Relaxed structures: Fr2NaLiTe2

In Fr2NaLiTe2, every Te atom was replaced by S or Se. Each began in the structure of Fr2NaLiTe2, and the atoms and the lattice relaxed within its symmetry.

Fr2NaLiS2 (P-4m2), relaxed in r2SCAN (VASP):
{"group": "P-4m2", "cell": {"a": 4.686, "c": 8.071}, "sites": [["Fr", "2g", 0, 0.5, 0.3442], ["Li", "1a", 0, 0, 0], ["Na", "1b", 0.5, 0.5, 0], ["S", "2g", 0, 0.5, 0.8288]]}

Fr2NaLiS2 (P-4m2), relaxed in HSE06 (VASP):
{"group": "P-4m2", "cell": {"a": 4.697, "c": 8.09}, "sites": [["Fr", "2g", 0, 0.5, 0.3393], ["Li", "1a", 0, 0, 0], ["Na", "1b", 0.5, 0.5, 0], ["S", "2g", 0, 0.5, 0.8287]]}

Fr2NaLiSe2 (P-4m2), relaxed in r2SCAN (VASP):
{"group": "P-4m2", "cell": {"a": 4.892, "c": 8.23}, "sites": [["Fr", "2g", 0, 0.5, 0.3447], ["Li", "1a", 0, 0, 0], ["Na", "1b", 0.5, 0.5, 0], ["Se", "2g", 0, 0.5, 0.8242]]}

Fr2NaLiSe2 (P-4m2), held on the lattice of Fr2NaLiTe2, relaxed in PBEsol (VASP):
{"group": "P-4m2", "cell": {"a": 5.175, "c": 8.463}, "sites": [["Fr", "2g", 0, 0.5, 0.3167], ["Li", "1a", 0, 0, 0], ["Na", "1b", 0.5, 0.5, 0], ["Se", "2g", 0, 0.5, 0.8354]]}

Fr2NaLiSe2 (P-4m2), held on the lattice of Fr2NaLiTe2, relaxed in r2SCAN (VASP):
{"group": "P-4m2", "cell": {"a": 5.253, "c": 8.588}, "sites": [["Fr", "2g", 0, 0.5, 0.316], ["Li", "1a", 0, 0, 0], ["Na", "1b", 0.5, 0.5, 0], ["Se", "2g", 0, 0.5, 0.8403]]}

Fr2NaLiSe2 (P-4m2), held on the lattice of Fr2NaLiTe2, relaxed in HSE06 (VASP):
{"group": "P-4m2", "cell": {"a": 5.255, "c": 8.572}, "sites": [["Fr", "2g", 0, 0.5, 0.3108], ["Li", "1a", 0, 0, 0], ["Na", "1b", 0.5, 0.5, 0], ["Se", "2g", 0, 0.5, 0.8409]]}
